Relaxed structures: LaRu2SiP

In LaRu2SiP, a fraction x of the Ru atoms was replaced by Rh. Every composition used one cell of 10 atoms with 4 of these sites, and the atoms and the lattice relaxed.

LaRu2SiP (Fmm2), relaxed in r2SCAN (VASP):
{"group": "Fmm2", "cell": {"a": 5.869, "b": 5.87, "c": 10.114}, "sites": [["La", "4a", 0, 0, 0.0006], ["P", "4a", 0, 0, 0.3639], ["Ru", "8b", 0.25, 0.25, 0.2564], ["Si", "4a", 0, 0, 0.642]]}

LaRu2SiP (Fmm2), relaxed in PBEsol (GPAW):
{"group": "Fmm2", "cell": {"a": 5.836, "b": 5.838, "c": 9.939}, "sites": [["La", "4a", 0, 0, 0.001], ["P", "4a", 0, 0, 0.3678], ["Ru", "8b", 0.25, 0.25, 0.2566], ["Si", "4a", 0, 0, 0.6371]]}

LaRu2SiP (Fmm2), relaxed in SOGGA (VASP):
{"group": "Fmm2", "cell": {"a": 5.811, "b": 5.813, "c": 9.866}, "sites": [["La", "4a", 0, 0, 0.0011], ["P", "4a", 0, 0, 0.3683], ["Ru", "8b", 0.25, 0.25, 0.2568], ["Si", "4a", 0, 0, 0.6362]]}

La2Ru3RhSi2P2 (C2), relaxed in PBEsol (GPAW):
{"group": "C2", "cell": {"a": 5.81, "b": 10.016, "c": 5.807, "beta": 90.1}, "sites": [["La", "4c", 0.2496, 0.2509, 0.2485], ["P", "4c", 0.2467, 0.6211, 0.2539], ["Rh", "2a", 0, 0.0047, 0], ["Ru", "2a", 0, 0.5066, 0], ["Ru", "2b", 0, 0.0068, 0.5], ["Ru", "2b", 0, 0.507, 0.5], ["Si", "4c", 0.2473, 0.3846, 0.7464]]}

La2Ru3RhSi2P2 (C2), relaxed in SOGGA (VASP):
{"group": "C2", "cell": {"a": 5.782, "b": 9.944, "c": 5.779, "beta": 90.07}, "sites": [["La", "4c", 0.2497, 0.251, 0.2487], ["P", "4c", 0.2471, 0.6214, 0.2534], ["Rh", "2a", 0, 0.0052, 0], ["Ru", "2a", 0, 0.5068, 0], ["Ru", "2b", 0, 0.0069, 0.5], ["Ru", "2b", 0, 0.5071, 0.5], ["Si", "4c", 0.2475, 0.3838, 0.7467]]}

LaRuRhSiP (C2), relaxed in r2SCAN (VASP):
{"group": "C2", "cell": {"a": 5.8, "b": 10.269, "c": 4.095, "beta": 134.91}, "sites": [["La", "2a", 0, 0.9996, 0], ["P", "2a", 0, 0.6282, 0], ["Rh", "2b", 0, 0.2462, 0.5], ["Ru", "2b", 0, 0.7431, 0.5], ["Si", "2a", 0, 0.3637, 0]]}

LaRuRhSiP (C2), relaxed in PBEsol (GPAW):
{"group": "C2", "cell": {"a": 5.775, "b": 10.089, "c": 4.075, "beta": 134.87}, "sites": [["La", "2a", 0, 0.9994, 0], ["P", "2a", 0, 0.6246, 0], ["Rh", "2b", 0, 0.246, 0.5], ["Ru", "2b", 0, 0.7427, 0.5], ["Si", "2a", 0, 0.3681, 0]]}

LaRuRhSiP (C2), relaxed in SOGGA (VASP):
{"group": "C2", "cell": {"a": 5.743, "b": 10.019, "c": 4.055, "beta": 134.9}, "sites": [["La", "2a", 0, 0.9993, 0], ["P", "2a", 0, 0.6246, 0], ["Rh", "2b", 0, 0.2454, 0.5], ["Ru", "2b", 0, 0.7427, 0.5], ["Si", "2a", 0, 0.3689, 0]]}

La2RuRh3Si2P2 (C2), relaxed in PBEsol (GPAW):
{"group": "C2", "cell": {"a": 5.761, "b": 10.086, "c": 5.762, "beta": 90.06}, "sites": [["La", "4c", 0.2495, 0.7506, 0.7517], ["P", "4c", 0.2464, 0.1309, 0.7457], ["Rh", "2a", 0, 0.0035, 0], ["Rh", "2a", 0, 0.5037, 0], ["Rh", "2b", 0, 0.5043, 0.5], ["Ru", "2b", 0, 0.007, 0.5], ["Si", "4c", 0.247, 0.8784, 0.2548]]}

La2RuRh3Si2P2 (C2), relaxed in SOGGA (VASP):
{"group": "C2", "cell": {"a": 5.722, "b": 10.033, "c": 5.723, "beta": 90.03}, "sites": [["La", "4c", 0.2496, 0.7506, 0.7515], ["P", "4c", 0.2469, 0.1304, 0.7462], ["Rh", "2a", 0, 0.0043, 0], ["Rh", "2a", 0, 0.5043, 0], ["Rh", "2b", 0, 0.5049, 0.5], ["Ru", "2b", 0, 0.0071, 0.5], ["Si", "4c", 0.2472, 0.8778, 0.2544]]}

LaRh2SiP (I4mm), relaxed in r2SCAN (VASP):
{"group": "I4mm", "cell": {"a": 4.099, "c": 10.116}, "sites": [["La", "2a", 0, 0, 0.0008], ["P", "2a", 0, 0, 0.3856], ["Rh", "4b", 0, 0.5, 0.2524], ["Si", "2a", 0, 0, 0.6281]]}

LaRh2SiP (I4mm), relaxed in PBEsol (GPAW):
{"group": "I4mm", "cell": {"a": 4.066, "c": 10.097}, "sites": [["La", "2a", 0, 0, 0.9992], ["P", "2a", 0, 0, 0.6145], ["Rh", "4b", 0, 0.5, 0.2466], ["Si", "2a", 0, 0, 0.374]]}

LaRh2SiP (I4mm), relaxed in SOGGA (VASP):
{"group": "I4mm", "cell": {"a": 4.033, "c": 10.053}, "sites": [["La", "2a", 0, 0, 0.0009], ["P", "2a", 0, 0, 0.3848], ["Rh", "4b", 0, 0.5, 0.2541], ["Si", "2a", 0, 0, 0.6253]]}
